Relaxed structures: amorphous SiO2/HfO2 with an oxide layer of 75% Cs and 25% Mo

Each slab has the added oxide between SiO2 below and HfO2 above. Learned potentials melted, quenched and relaxed it. DFT then relaxed only its middle, for up to 12 steps.

A slab (Cs6Hf24Mo2O105Si24), relaxed in r2SCAN:
161
Lattice="10.5 0 0 0 10.5 0 0 0 30" pbc="T T F"
O 4.413 2.258 5.023
O 3.94 5.146 5.074
O 2.058 3.404 5.212
O 4.41 7.723 5.328
O 5.436 10.142 5.415
O 2.868 0.084 5.484
O 1.858 6.798 5.483
O 9.622 7.086 5.532
Si 3.628 3.621 5.557
O 0.536 1.276 5.721
O 7.02 7.79 5.689
Si 4.308 0.776 5.772
Si 3.434 6.524 5.809
O 0.703 9.109 5.902
Si 5.616 8.594 5.979
Si 0.883 2.815 6.141
O 10.113 3.799 6.053
O 7.891 5.193 6.162
Si 0.564 7.515 6.159
Si 1.424 10.497 6.221
Si 8.194 6.815 6.283
Si 8.693 3.921 6.826
O 8.135 2.381 6.874
O 3.928 3.719 7.146
O 4.317 1.161 7.364
O 3.536 6.479 7.419
O 5.439 8.671 7.595
O 1.507 2.741 7.658
O 1.609 0.13 7.843
O 0.491 7.145 7.756
O 6.822 0.281 7.892
O 8.406 7.182 7.863
Si 4.563 2.6 8.101
Si 7.302 1.797 8.158
O 6.127 2.892 8.198
O 8.848 4.271 8.387
Si 1.221 1.483 8.645
Si 6.03 9.64 8.746
Si 9.74 7.282 8.802
Si 3.767 6.661 8.998
O 10.172 1.597 9.136
O 5.278 6.126 9.253
O 5.101 0.08 9.648
O 4.169 2.681 9.645
O 7.765 1.755 9.678
O 9.973 5.964 9.745
O 3.849 8.146 9.735
O 2.602 5.842 9.776
O 6.683 8.44 9.772
Si 8.809 4.877 9.874
O 9.848 8.416 9.96
O 1.954 1.697 10.087
Si 6.32 6.879 10.242
Si 9.175 2.006 10.365
O 7.529 5.767 10.369
O 1.721 9.162 10.515
O 9.141 3.599 10.83
Mo 4.588 1.37 10.977
Si 3.231 8.958 11.019
Si 0.471 8.398 11.186
Si 2.033 5.609 11.284
O 1.438 4.078 11.415
Si 1.926 2.504 11.534
O 9.259 1.039 11.626
O 3.712 10.367 11.645
O 6.068 1.579 11.746
O 0.997 6.875 11.651
O 5.675 6.913 11.744
O 3.46 2.478 12.079
O 3.336 5.595 12.286
O 3.42 8.118 12.392
O 0.006 9.377 12.394
O 1.064 1.572 12.527
Si 4.342 6.83 12.733
Si 10.301 0.524 12.808
Cs 5.964 3.915 13.395
Cs 7.235 9.514 13.375
O 4.853 6.651 14.217
O 9.747 0.592 14.256
O 5.469 1.131 14.631
O 5.255 9 15.658
Cs 1.918 8.554 15.797
Cs 2.643 3.468 15.972
Mo 5.274 0.255 16.133
Cs 8.485 3.357 16.106
Hf 5.207 6.995 16.343
O 3.646 0.827 16.571
O 6.727 5.846 16.602
O 6.902 0.732 16.796
O 3.474 6.237 16.761
Cs 10.217 0.433 17.318
O 5.471 7.611 18.261
O 2.052 9.872 18.326
O 5.101 10.201 18.343
O 1.877 2.155 18.409
O 1.455 4.803 18.418
O 8.362 2.103 18.545
O 8.728 4.828 18.46
O 5.089 2.267 18.587
O 1.464 7.311 18.587
O 8.703 7.383 18.561
O 5.053 5.1 18.698
Hf 3.147 5.972 18.816
Hf 6.97 6.008 18.784
Hf 3.344 0.822 18.853
Hf 6.71 1.044 18.902
Hf 10.348 6.007 19.024
O 10.315 9.708 19.919
O 7.074 9.833 19.934
Hf 1.545 3.293 20.022
Hf 5.173 8.72 19.981
Hf 1.655 8.808 19.97
Hf 8.671 3.371 20.08
Hf 5.053 3.598 20.12
O 6.931 4.559 20.232
Hf 8.713 8.62 20.155
O 3.209 4.558 20.285
O 3.49 7.338 20.333
O 10.364 4.584 20.411
O 3.494 9.872 20.368
O 6.817 7.296 20.501
O 3.348 2.054 20.559
O 6.804 2.085 20.611
O 10.362 2.11 20.562
O 10.342 7.251 20.621
O 1.617 3.214 22.201
O 5.119 3.212 22.199
O 8.619 3.212 22.199
O 1.618 8.465 22.209
O 5.117 8.463 22.203
O 8.623 8.461 22.206
O 1.62 0.687 22.398
O 5.121 0.686 22.396
O 8.624 0.685 22.398
O 1.62 5.939 22.401
O 5.119 5.938 22.399
O 8.622 5.936 22.399
Hf 3.37 1.801 22.684
Hf 6.873 1.8 22.683
Hf 10.371 1.801 22.685
Hf 3.37 7.053 22.692
Hf 6.871 7.05 22.69
Hf 10.37 7.053 22.693
Hf 1.619 4.465 23.787
Hf 5.12 4.463 23.785
Hf 8.62 4.463 23.785
Hf 1.62 9.717 23.791
Hf 5.121 9.716 23.787
Hf 8.622 9.715 23.789
O 3.37 0.363 24.211
O 6.872 0.363 24.21
O 10.373 0.362 24.214
O 3.372 3.17 24.154
O 6.87 3.171 24.153
O 10.367 3.169 24.158
O 3.369 5.611 24.215
O 6.87 5.611 24.212
O 10.37 5.61 24.215
O 3.376 8.421 24.163
O 6.868 8.422 24.158
O 10.368 8.42 24.167

A slab (Cs6Hf24Mo2O105Si24), relaxed in r2SCAN:
161
Lattice="10.5 0 0 0 10.5 0 0 0 31" pbc="T T F"
O 0.461 9.756 5.388
O 0.655 1.933 5.493
O 9.621 7.134 5.583
O 3.019 0.403 5.821
O 9.746 4.379 5.887
Si 1.363 0.512 5.997
Si 9.87 8.713 6.082
O 8.379 9.39 6.072
Si 10.28 2.947 6.478
Si 9.252 5.818 6.531
O 5.738 10.232 6.501
O 7.651 5.815 6.936
O 3.642 8.702 6.939
Si 4.124 10.233 6.878
O 8.962 2.128 7.016
O 4.944 6.432 7.015
Si 7.14 9.61 7.129
O 2.16 6.698 7.478
O 0.056 8.493 7.534
O 1.25 0.537 7.614
Si 3.674 7.267 7.65
Si 6.43 6.566 7.729
O 0.745 3.134 7.794
O 6.796 8.162 7.792
O 10.139 5.967 7.887
Si 0.728 7.141 8.13
O 7.773 0.113 8.242
O 4.055 0.388 8.372
Si 8.644 1.46 8.468
Si 0.999 1.764 8.65
O 3.961 7.389 9.245
O 10.06 1.323 9.294
O 7.786 2.589 9.264
O 6.143 5.999 9.251
O 2.306 1.988 9.566
Si 3.219 0.634 9.743
O 0.849 7.094 9.77
O 2.026 10.065 10.096
Si 5.007 6.613 10.22
Si 7.538 2.7 10.853
O 4.124 0.671 11.066
O 5.993 2.369 11.104
O 4.473 5.399 11.105
Si 0.724 6.287 11.193
O 5.556 7.751 11.207
O 10.112 9.665 11.271
O 1.949 5.253 11.447
O 9.908 5.38 11.392
O 8.518 1.577 11.5
O 7.498 9.389 11.453
Si 1.176 10.123 11.474
O 7.766 4.089 11.594
O 7.795 6.672 12.046
Si 6.899 7.965 12.022
Si 9.558 0.509 12.067
Si 5.078 1.494 12.076
O 0.614 1.069 12.193
Si 8.577 5.285 12.296
Si 3.329 5.562 12.252
O 0.701 7.34 12.429
O 2.098 9.48 12.619
O 3.279 7.14 12.683
O 6.039 0.552 12.982
Si 7.261 10.041 12.95
O 4.231 2.338 13.139
Si 1.983 7.96 13.249
O 8.738 0.051 13.448
O 3.642 4.737 13.558
O 6.742 8.602 13.57
O 8.689 5.054 13.909
O 6.153 4.924 14.544
Mo 4.903 3.513 14.585
Cs 2.115 0.979 14.824
O 1.887 8.025 14.801
O 6.017 2.305 15.087
Si 7.666 5.253 15.222
Cs 4.502 7.212 15.596
O 3.856 3.575 15.952
O 7.678 6.678 15.953
Cs 10.173 8.482 16.272
O 7.864 4.282 16.518
Cs 6.994 9.74 16.883
O 4.112 10.049 16.87
Cs 1.358 5.14 17.307
O 1.468 0.057 17.368
Hf 7.534 5.79 18.067
O 5.977 7.056 18.056
Mo 2.883 9.872 18.095
O 2.409 8.089 18.168
Cs 5.615 2.451 18.279
O 9.032 6.91 18.339
O 3.233 0.837 19.286
O 7.995 4.07 19.463
O 7.799 1.09 19.59
O 3.439 3.717 19.694
O 0.376 1.151 19.824
O 0.468 3.653 19.824
O 7.514 8.885 19.839
O 3.991 9.053 19.78
O 0.618 6.427 19.88
Hf 5.704 7.788 19.919
O 0.469 8.906 19.964
Hf 2.051 2.332 20.21
Hf 9.231 2.307 20.151
O 7.025 6.313 20.244
Hf 9.35 7.646 20.218
O 4.153 6.49 20.288
Hf 2.266 7.561 20.311
O 5.644 0.867 21.307
Hf 3.827 4.79 21.332
Hf 7.434 10.374 21.263
Hf 7.565 4.801 21.365
Hf 0.466 5.012 21.37
Hf 0.407 10.298 21.423
Hf 4.01 10.33 21.424
O 9.231 6.122 21.555
O 2.232 0.912 21.666
O 9.179 0.956 21.708
O 2.194 6.064 21.724
O 9.194 3.568 21.828
O 5.704 4.036 21.754
O 5.652 8.811 21.811
O 2.241 8.857 21.85
O 2.136 3.554 21.885
O 9.203 8.927 21.857
O 0.445 4.785 23.514
O 3.942 4.786 23.511
O 7.443 4.787 23.512
O 0.447 10.038 23.508
O 3.945 10.037 23.509
O 7.447 10.038 23.508
O 0.444 2.258 23.708
O 3.944 2.259 23.704
O 7.446 2.261 23.706
O 0.441 7.51 23.708
O 3.945 7.51 23.707
O 7.442 7.509 23.706
Hf 2.194 3.373 23.996
Hf 5.695 3.374 23.993
Hf 9.196 3.375 23.997
Hf 2.193 8.623 23.992
Hf 5.694 8.625 23.993
Hf 9.192 8.623 23.994
Hf 0.444 0.785 25.095
Hf 3.944 0.787 25.094
Hf 7.445 0.788 25.094
Hf 0.443 6.037 25.098
Hf 3.943 6.037 25.096
Hf 7.441 6.037 25.096
O 2.195 1.933 25.521
O 5.693 1.933 25.518
O 9.193 1.934 25.523
O 2.194 4.742 25.468
O 5.693 4.741 25.466
O 9.195 4.743 25.469
O 2.193 7.183 25.519
O 5.693 7.183 25.521
O 9.19 7.183 25.522
O 2.193 9.992 25.463
O 5.696 9.993 25.464
O 9.194 9.992 25.465

A slab (Cs6Hf24Mo2O105Si24), relaxed in r2SCAN:
161
Lattice="10.5 0 0 0 10.5 0 0 0 31" pbc="T T F"
O 3.448 8.718 5.434
O 0.634 7.739 5.588
O 6.03 9.548 5.564
O 8.596 8.468 5.922
O 4.009 0.845 6.03
Si 4.506 9.771 6.145
O 7.993 0.663 6.195
Si 2.166 7.961 6.16
O 9.42 3.087 6.314
Si 7.485 9.611 6.336
O 9.349 5.873 6.405
O 2.666 6.396 6.386
O 3.148 3.468 6.497
Si 9.773 7.464 6.478
O 10.472 0.589 6.58
Si 9.185 1.55 6.873
Si 3.411 1.947 7.093
Si 9.834 4.478 7.119
Si 2.521 4.906 7.094
O 0.948 4.583 7.268
O 1.863 9.152 7.274
Si 1.078 0.036 7.635
O 4.611 9.432 7.743
O 2.069 1.305 7.751
O 7.209 9.273 7.899
O 10.144 7.732 8.055
O 4.399 2.02 8.39
O 8.902 1.745 8.473
O 3.348 5.159 8.451
O 9.188 4.302 8.607
Si 5.838 8.989 8.697
O 0.243 10.16 8.975
O 5.655 7.423 9.086
Si 10.175 8.692 9.416
Si 9.211 2.956 9.51
Si 4.123 1.987 9.947
Si 3.198 4.871 10.028
O 5.692 9.853 10.078
O 3.4 0.53 10.196
O 0.149 2.694 10.237
O 3.256 3.293 10.349
O 8.931 9.167 10.333
O 0.58 7.765 10.456
O 8.024 2.971 10.616
O 1.806 5.459 10.569
O 5.546 2.06 10.689
O 4.397 5.685 10.708
Si 5.172 7.093 10.675
O 9.637 5.412 10.803
Si 4.323 9.936 10.998
Si 0.518 6.26 11.056
O 4.082 8.305 11.129
Si 6.982 2.014 11.411
O 7.517 0.509 11.55
Si 8.861 10.091 11.725
O 10.071 0.733 11.834
Si 0.337 2.16 11.781
O 6.322 6.909 11.813
O 1.85 1.837 12.281
Si 9.575 4.937 12.386
O 4.12 0.106 12.488
O 10.126 3.415 12.633
O 0.328 6.05 12.717
O 6.785 2.545 12.921
O 8.901 9.204 13.011
O 8.186 5.325 13.074
Si 3.175 1.379 13.187
O 4.138 2.7 13.202
Si 6.692 6.105 13.24
O 5.628 4.853 13.398
Cs 1.183 9.009 13.417
Si 5.574 3.272 13.729
Cs 6.509 9.917 14.359
O 6.689 7.018 14.519
O 2.752 0.853 14.596
O 5.734 2.883 15.285
O 0.006 2.474 15.376
Cs 9.12 6.319 15.972
Cs 2.842 3.446 16.427
O 8.214 3.573 16.604
O 8.097 1.045 16.71
Mo 9.636 2.489 16.826
Cs 2.626 9.973 16.915
Hf 6.47 2.437 17.104
O 5.226 1.012 17.608
Cs 5.488 7.537 17.567
O 10.345 0.926 17.813
O 0.049 3.659 17.869
O 5.469 4.006 17.935
O 9.596 8.525 17.995
Hf 8.657 10.206 18.198
O 7.257 2.125 19.128
O 3.952 5.657 19.222
O 6.957 9.669 19.189
O 4.129 9.636 19.318
O 1.952 2.38 19.45
O 9.378 5.966 19.418
O 1.36 6.085 19.449
O 6.593 5.756 19.494
O 1.372 9.458 19.528
Hf 5.389 0.631 19.607
Mo 5.236 4.517 19.696
Hf 0.122 7.71 19.709
Hf 0.606 0.912 19.799
O 4.752 2.624 19.886
Hf 0.079 4.346 19.905
O 9.301 10.34 20.116
O 9.801 2.393 20.206
Hf 7.936 2.582 20.978
Hf 2.75 6.095 21.01
Hf 7.958 6.061 20.966
O 9.126 7.828 21.041
Hf 2.937 9.398 20.959
Hf 3.063 2.511 21.117
Hf 7.753 9.334 21.099
O 3.863 7.676 21.161
O 4.017 0.694 21.259
O 6.559 4.138 21.33
O 3.994 4.411 21.287
O 9.054 4.367 21.292
O 6.822 0.746 21.42
O 1.409 4.249 21.444
O 1.311 7.714 21.468
O 6.671 7.713 21.509
O 1.473 0.784 21.557
O 2.552 2.502 23.145
O 7.802 2.492 23.146
O 2.555 5.99 23.139
O 7.804 5.994 23.142
O 2.554 9.493 23.144
O 7.805 9.488 23.145
O 0.025 2.496 23.336
O 5.277 2.491 23.338
O 0.028 5.994 23.332
O 5.279 5.991 23.335
O 0.03 9.496 23.338
O 5.278 9.49 23.336
Hf 1.143 0.747 23.628
Hf 6.393 0.741 23.629
Hf 1.145 4.245 23.626
Hf 6.394 4.242 23.628
Hf 1.145 7.742 23.623
Hf 6.397 7.74 23.629
Hf 3.808 2.493 24.727
Hf 9.059 2.493 24.729
Hf 3.809 5.99 24.724
Hf 9.062 5.991 24.726
Hf 3.81 9.49 24.726
Hf 9.06 9.491 24.727
O 2.516 0.748 25.098
O 7.765 0.742 25.098
O 2.517 4.248 25.101
O 7.768 4.245 25.098
O 2.518 7.742 25.095
O 7.769 7.743 25.102
O 10.21 7.741 25.148
O 4.956 0.739 25.151
O 10.207 0.744 25.154
O 4.959 4.241 25.152
O 10.209 4.243 25.151
O 4.958 7.74 25.152

A slab (Cs6Hf24Mo2O105Si24), relaxed in r2SCAN:
161
Lattice="10.5 0 0 0 10.5 0 0 0 31" pbc="T T F"
O 0.962 0.732 5.513
O 6.463 9.793 5.459
O 8.982 10.395 5.52
O 3.79 0.089 5.741
O 8.366 7.775 5.697
O 9.45 2.54 5.761
O 7.145 3.904 5.84
Si 7.912 9.303 6.038
Si 9.97 1.032 6.12
O 9.337 5.275 6.07
O 4.889 5.607 6.143
O 4.597 8.189 6.187
Si 5.062 9.721 6.297
Si 2.286 0.317 6.377
O 4.737 3.018 6.383
Si 8.681 3.822 6.408
Si 5.747 4.28 6.575
Si 9.066 6.73 6.752
Si 4.341 6.861 7.048
O 0.046 7.358 7.082
O 1.889 9.407 7.088
O 2.49 1.681 7.25
O 2.732 6.909 7.393
Si 3.699 2.698 7.573
Si 1.471 7.931 7.646
O 9.979 0.842 7.736
O 7.829 9.237 7.672
O 5.452 10.163 7.836
O 8.748 3.639 8.028
O 8.011 6.479 8.011
O 3.157 4.156 8.113
O 6.177 4.528 8.125
O 5.326 6.929 8.358
Si 6.609 5.971 8.732
Si 6.807 9.943 8.726
O 4.516 2.015 8.792
O 0.675 4.201 8.752
Si 9.328 0.745 9.208
O 7.674 0.776 9.172
O 1.222 8.037 9.223
Si 9.749 3.659 9.278
Si 2.154 4.269 9.361
O 9.743 2.164 9.939
O 6.617 9.06 10.037
O 9.814 9.954 10.023
O 2.436 2.925 10.234
Si 3.93 2.268 10.32
O 2.405 5.569 10.292
O 6.765 5.885 10.313
O 9.277 4.673 10.435
Si 0.45 8.816 10.47
O 1.816 9.92 10.542
O 9.828 7.377 10.569
O 4.852 3.342 11.136
O 4.329 8.981 11.147
O 3.824 0.983 11.261
Si 9.674 5.993 11.317
Si 3.124 10.023 11.428
Si 5.909 9.106 11.513
Si 2.153 5.784 11.881
Si 6.817 6.202 11.881
Cs 7.585 2.307 12.11
O 0.54 5.53 12.159
O 6.364 7.692 12.246
O 0.436 8.741 12.185
O 8.382 6.017 12.38
O 2.511 7.218 12.497
O 6.365 10.271 12.471
Si 4.625 4.043 12.608
O 3.121 4.739 12.674
O 5.822 5.198 12.667
O 2.704 9.765 13.014
Si 1.68 8.472 13.208
O 4.833 3.145 13.876
Cs 8.646 9.011 13.852
O 1.235 8.181 14.691
Cs 4.722 0.576 14.784
Cs 0.515 5.151 15.205
Cs 4.89 5.33 15.707
O 7.794 0.596 16.409
O 8.251 4.935 16.629
O 7.932 8.357 16.906
O 1.194 2.508 17.17
Cs 1.333 9.333 17.336
Mo 7.457 9.969 17.646
O 5.853 2.78 17.737
O 10.423 6.492 17.821
Hf 8.437 6.586 17.813
O 5.708 10.014 17.99
Hf 7.527 3.8 18.075
O 6.489 5.695 18.315
O 9.194 2.537 18.404
Mo 0.466 2.615 18.712
O 8.356 10.419 19.115
O 1.047 4.187 19.427
O 8.836 4.985 19.363
Hf 5.033 2.542 19.531
O 3.764 0.876 19.554
O 1.013 1.152 19.596
O 4.02 4.403 19.61
O 8.944 7.614 19.555
O 3.975 7.772 19.652
O 6.397 8.035 19.69
Hf 5.333 6.19 19.912
Hf 0.082 6.4 19.854
O 6.661 3.669 20.087
O 1.148 8.116 20.065
Hf 5.209 9.69 20.1
O 6.252 1.066 20.248
Hf 8.019 0.668 21.183
Hf 2.567 1.104 21.189
Hf 2.639 4.303 21.179
Hf 8.11 4.466 21.196
Hf 2.686 7.694 21.179
Hf 7.845 7.922 21.19
O 1.54 5.954 21.266
O 6.774 6.081 21.308
O 4.04 2.545 21.575
O 8.871 2.539 21.559
O 1.525 2.706 21.563
O 3.659 9.629 21.569
O 6.609 9.584 21.587
O 4.031 6.056 21.66
O 9.347 6.134 21.655
O 9.18 9.586 21.663
O 2.799 0.84 23.311
O 8.052 0.846 23.297
O 2.8 4.329 23.318
O 8.052 4.341 23.297
O 2.802 7.827 23.31
O 8.054 7.839 23.294
O 0.077 0.842 23.506
O 5.322 0.841 23.494
O 0.077 4.34 23.509
O 5.324 4.339 23.5
O 0.08 7.842 23.501
O 5.326 7.838 23.491
Hf 4.205 2.589 23.797
Hf 9.461 2.592 23.789
Hf 4.207 6.088 23.796
Hf 9.463 6.092 23.785
Hf 4.209 9.588 23.788
Hf 9.464 9.591 23.786
Hf 1.545 0.837 24.897
Hf 6.793 0.842 24.88
Hf 1.543 4.336 24.902
Hf 6.796 4.342 24.882
Hf 1.544 7.837 24.895
Hf 6.795 7.841 24.877
O 8.084 6.095 25.249
O 8.083 9.592 25.247
O 0.392 2.589 25.326
O 2.836 2.582 25.275
O 5.644 2.591 25.316
O 8.083 2.595 25.254
O 0.392 6.092 25.322
O 2.835 6.086 25.27
O 5.645 6.095 25.316
O 0.393 9.589 25.323
O 2.836 9.583 25.259
O 5.644 9.591 25.309

A slab (Cs6Hf24Mo2O105Si24), relaxed in r2SCAN:
161
Lattice="10.5 0 0 0 10.5 0 0 0 31" pbc="T T F"
O 3.967 4.629 5.367
O 3.258 1.998 5.603
O 1.226 3.705 5.659
O 4.621 7.228 5.7
Si 2.859 3.557 5.962
O 6.643 5.344 6.03
Si 5.016 5.669 6.114
O 9.648 1.973 6.431
O 9.304 4.615 6.41
O 6.356 9.007 6.365
O 3.869 9.921 6.419
O 8.404 7.239 6.468
Si 10.417 3.417 6.641
Si 4.815 8.59 6.634
O 8.76 9.915 6.592
Si 3.644 0.997 6.849
Si 8.084 5.656 6.795
Si 7.81 8.662 6.997
Si 8.967 0.831 7.379
O 5.014 1.647 7.438
O 2.965 3.715 7.574
O 4.716 5.544 7.692
O 7.546 1.38 7.938
O 2.458 1.23 7.991
O 0.539 3.223 8.16
O 4.599 8.04 8.164
O 2.336 6.853 8.348
O 8.011 5.58 8.424
Si 2.073 2.758 8.526
Si 6.07 1.26 8.585
Si 3.93 6.607 8.59
O 7.625 8.585 8.63
O 9.85 0.458 8.674
O 5.637 10.237 8.953
O 10.43 6.488 9.148
O 0.984 8.976 9.239
Si 1.251 7.377 9.467
Si 6.457 9.052 9.562
Si 9.039 5.694 9.666
O 5.941 2.185 9.874
Si 0.07 10.152 9.881
O 2.415 3.115 10.035
O 4.321 6.36 10.118
O 9.49 4.248 10.195
O 0.977 0.742 10.657
O 7.96 6.2 10.797
O 1.977 7.113 10.917
O 9.617 9.453 10.984
O 6.605 9.021 11.081
Si 5.684 2.48 11.479
Si 3.359 6.384 11.453
Si 2.548 3.444 11.665
Si 9.954 3.944 11.739
O 4.142 2.665 11.839
O 6.572 3.848 11.761
O 0.999 4.316 11.857
O 9.765 2.343 11.97
O 3.275 4.912 12.049
O 6.088 0.962 12.12
Si 0.555 1.392 12.117
Si 7.436 5.239 12.055
O 4.116 7.318 12.527
Si 6.707 9.998 12.465
O 1.879 2.19 12.587
O 8.863 4.735 12.676
Si 9.653 9.419 12.686
O 6.559 6.268 12.955
O 8.188 10.119 12.985
Cs 3.2 10.189 13.005
O 0.23 0.133 13.063
O 9.959 8.075 13.389
O 5.888 8.961 13.412
Si 5.436 7.333 13.553
O 6.531 2.103 14.683
O 5.065 7.049 15.038
O 8.975 3.416 15.278
Cs 1.544 7.257 15.378
O 2.335 10.002 15.686
Mo 7.819 2.266 15.833
Cs 4.554 4.245 15.877
Cs 8.264 6.465 16.086
O 8.546 0.627 16.189
Cs 5.612 9.895 16.261
O 3.308 1.683 16.856
Mo 2.4 0.25 17.269
O 7.066 2.938 17.299
O 0.633 0.526 17.566
O 10.394 8.411 17.589
Cs 0.371 3.362 17.744
Hf 9.243 10.073 17.842
O 7.601 8.909 17.912
O 3.374 9.375 18.075
O 8.587 1.207 19.089
O 2.461 4.182 19.215
O 2.014 6.737 19.241
O 2.509 1.325 19.275
O 8.747 4.093 19.27
O 5.464 4.201 19.279
O 5.49 1.566 19.386
O 8.939 6.727 19.399
O 5.471 7.238 19.446
Hf 7.183 2.983 19.537
Hf 0.262 7.779 19.496
Hf 7.368 8.023 19.716
Hf 3.527 8.071 19.724
Hf 3.839 2.94 19.763
O 9.431 9.331 19.882
O 1.638 9.108 20.197
O 4.018 9.643 20.848
O 7.08 9.659 20.825
Hf 2.114 0.371 20.937
Hf 8.908 0.459 20.93
Hf 2.005 5.304 20.878
Hf 9.038 5.27 20.907
Hf 5.502 5.517 20.936
Hf 5.528 0.422 21
O 0.3 4.318 21.037
O 7.15 4.306 21.18
O 0.259 1.17 21.333
O 3.835 4.29 21.317
O 7.287 1.697 21.379
O 0.241 6.835 21.357
O 3.692 6.846 21.369
O 7.229 6.832 21.415
O 3.778 1.65 21.465
O 2.009 0.423 23.075
O 5.506 0.425 23.073
O 9.005 0.423 23.07
O 2.009 5.673 23.073
O 5.502 5.674 23.075
O 9.007 5.672 23.071
O 9.009 2.948 23.266
O 2.01 2.95 23.266
O 5.504 2.951 23.268
O 2.01 8.2 23.267
O 5.505 8.202 23.265
O 9.007 8.2 23.266
Hf 0.259 1.834 23.554
Hf 3.757 1.833 23.558
Hf 7.256 1.835 23.555
Hf 0.257 7.086 23.552
Hf 3.757 7.083 23.556
Hf 7.256 7.086 23.555
Hf 2.009 4.42 24.657
Hf 5.506 4.419 24.659
Hf 9.008 4.42 24.654
Hf 2.01 9.669 24.658
Hf 5.508 9.671 24.657
Hf 9.008 9.673 24.655
O 0.254 0.466 25.027
O 3.761 0.464 25.033
O 7.259 0.464 25.03
O 0.254 5.714 25.024
O 3.757 5.713 25.031
O 7.259 5.711 25.025
O 0.26 3.272 25.081
O 3.755 3.27 25.088
O 7.257 3.27 25.081
O 0.26 8.524 25.079
O 3.758 8.521 25.084
O 7.256 8.522 25.081

A slab (Cs6Hf24Mo2O105Si24), relaxed in r2SCAN:
161
Lattice="10.5 0 0 0 10.5 0 0 0 31" pbc="T T F"
O 2.502 4.258 5.276
O 5.231 5.897 5.498
O 10.445 3.09 5.694
Si 3.899 4.96 5.925
O 7.493 2.953 6.119
O 7.966 6.501 6.154
Si 1.437 3.488 6.289
O 4.702 3.563 6.253
Si 9.06 3.06 6.634
Si 6.396 6.218 6.642
O 0.376 6.528 6.667
O 3.147 6.063 6.898
O 2.119 2.193 6.953
Si 6.14 3.351 7.002
Si 9.309 6.097 7.037
O 9.16 4.525 7.279
O 5.918 7.503 7.497
O 1.319 4.409 7.649
O 6.425 4.864 7.579
Si 1.668 5.991 7.588
O 9.197 1.808 7.668
O 5.834 2.175 8.072
O 5.696 10.062 8.236
O 3.481 0.656 8.318
Si 2.323 1.757 8.505
O 9.209 6.753 8.486
Si 5.029 0.92 8.736
Si 6.169 8.598 8.657
O 7.749 8.847 8.848
O 0.892 1.212 9.027
O 1.892 6.64 9.068
Si 9.854 1.72 9.15
Si 8.883 7.908 9.493
O 2.916 2.761 9.641
O 9.724 3.159 9.945
O 10.156 8.827 9.875
O 5.523 8.143 10.046
O 9.092 0.664 10.137
O 5.024 1.227 10.33
Si 1.683 6.295 10.66
O 0.329 5.423 10.768
O 8.354 7.188 10.838
Si 3.856 2.24 10.872
Si 9.908 10.011 10.963
Si 10.114 4.049 11.265
O 2.903 5.428 11.287
O 4.655 3.521 11.417
O 0.736 0.187 11.506
O 1.647 7.675 11.527
O 5.43 6.056 11.602
Si 5.453 7.674 11.586
O 3.051 1.414 11.982
Si 4.281 4.994 12.007
O 0.59 3.153 12.191
O 4.125 8.323 12.184
O 9.043 9.342 12.2
O 8.848 4.476 12.256
Si 8.264 7.889 12.29
O 6.686 8.21 12.513
Si 1.79 0.629 12.645
Si 2.616 8.196 12.748
Cs 6.702 2.318 13.236
O 2.244 9.691 13.266
O 8.84 6.885 13.406
O 4.351 4.799 13.585
Si 9.23 5.31 13.68
O 1.15 1.486 13.82
Si 0.788 3.231 13.867
O 0.281 4.935 13.895
O 2.593 7.165 13.955
O 2.243 3.556 14.491
O 10.082 2.838 15.017
Si 3.638 4.228 14.958
O 8.41 4.821 15.009
O 0.321 7.473 15.292
Cs 0.208 10.222 15.721
O 4.532 3.221 15.775
O 3.28 5.555 15.843
Mo 1.915 6.978 15.77
O 7.241 2.659 16.079
Mo 8.793 3.315 16.331
O 2.575 8.372 16.52
O 9.411 1.825 17.261
O 1.198 6.031 17.275
Cs 1.983 2.619 17.544
Cs 8.907 7.354 17.548
Cs 5.628 5.196 17.697
Cs 5.44 0.942 17.762
O 8.779 4.358 17.835
O 0.617 0.002 18.927
Hf 9.268 0.87 19.079
O 7.915 9.901 19.062
O 3.128 4.675 19.23
Hf 1.788 6.134 19.151
O 3.017 7.702 19.512
O 7.796 2.293 19.566
O 10.392 2.598 19.823
O 0.093 5.361 19.923
O 0.449 7.848 19.863
Hf 9.002 4.15 20.066
O 7.176 7.504 20.114
O 3.723 2.231 20.16
Hf 1.767 9.403 20.15
O 7.019 4.416 20.622
O 3.783 9.695 20.653
Hf 7.493 9.369 20.942
Hf 3.475 4.169 21.103
O 9.145 0.486 21.156
O 6.111 0.522 21.267
O 4.839 5.783 21.335
Hf 7.047 2.344 21.422
O 2.183 5.92 21.365
Hf 3.74 7.532 21.442
O 1.814 0.515 21.483
Hf 0.034 6.837 21.541
Hf 3.96 0.97 21.563
Hf 0.295 1.786 21.593
O 8.874 5.703 21.635
Hf 6.886 6.279 21.582
O 5.211 3.027 22.045
O 8.96 3.051 21.981
O 1.879 3.175 22.024
O 5.628 8.249 22.029
O 8.948 8.347 22.002
O 1.842 8.355 22.014
O 0.162 1.836 23.642
O 3.659 1.836 23.642
O 7.161 1.838 23.641
O 0.163 7.086 23.644
O 3.661 7.086 23.645
O 7.165 7.087 23.644
O 0.168 4.363 23.838
O 3.666 4.362 23.838
O 7.167 4.364 23.836
O 0.166 9.612 23.838
O 3.665 9.612 23.838
O 7.166 9.613 23.835
Hf 1.916 3.248 24.128
Hf 5.416 3.249 24.125
Hf 8.916 3.25 24.126
Hf 1.915 8.498 24.129
Hf 5.415 8.5 24.127
Hf 8.915 8.499 24.128
Hf 0.166 0.585 25.226
Hf 3.666 0.585 25.226
Hf 7.167 0.585 25.224
Hf 0.168 5.834 25.228
Hf 3.668 5.832 25.228
Hf 7.168 5.834 25.227
O 1.912 1.877 25.601
O 5.413 1.879 25.597
O 8.913 1.879 25.597
O 1.913 7.127 25.603
O 5.414 7.128 25.599
O 8.916 7.129 25.601
O 1.919 4.686 25.653
O 5.419 4.687 25.652
O 8.917 4.687 25.651
O 1.917 9.936 25.652
O 5.418 9.937 25.651
O 8.916 9.937 25.651
